Relaxed point defects in Ta2MgN3 (P63/mcm)

Each is one defect in a periodic cell, named by the atoms that it adds and removes. Nearby atoms may have rearranged, and its site needn't be the most stable one. Unless it was free, the lattice is the bulk crystal's, which may come from another functional.

One interstitial H atom (HMg4N12Ta8), relaxed in r2SCAN with the lattice free:
25
Lattice="2.6096 4.5199 0 0 -9.0397 0 0 0 -10.527" pbc="T T T"
Ta 2.592 -4.491 -10.512
N 0.845 -7.516 -9.325
N 0.866 -4.491 -9.325
N 0.845 -1.465 -9.325
Ta 1.714 -6.012 -7.957
Ta 1.714 -2.969 -7.957
Ta 1.739 0.029 -7.957
N 0.845 -7.516 -6.589
N 0.866 -4.491 -6.589
N 0.845 -1.465 -6.589
Ta 2.592 -4.491 -5.402
Mg 2.592 -1.477 -5.333
Mg 2.592 1.536 -5.333
N 1.731 -5.982 -4.068
N 1.731 -3 -4.068
N 1.704 0.029 -4.068
Ta 0.885 -7.447 -2.694
Ta 0.787 -4.491 -2.694
H 2.592 -4.491 -2.694
Ta 0.885 -1.534 -2.694
N 1.731 -5.982 -1.319
N 1.731 -3 -1.319
N 1.704 0.029 -1.319
Mg 2.592 -1.477 -0.054
Mg 2.592 1.536 -0.054
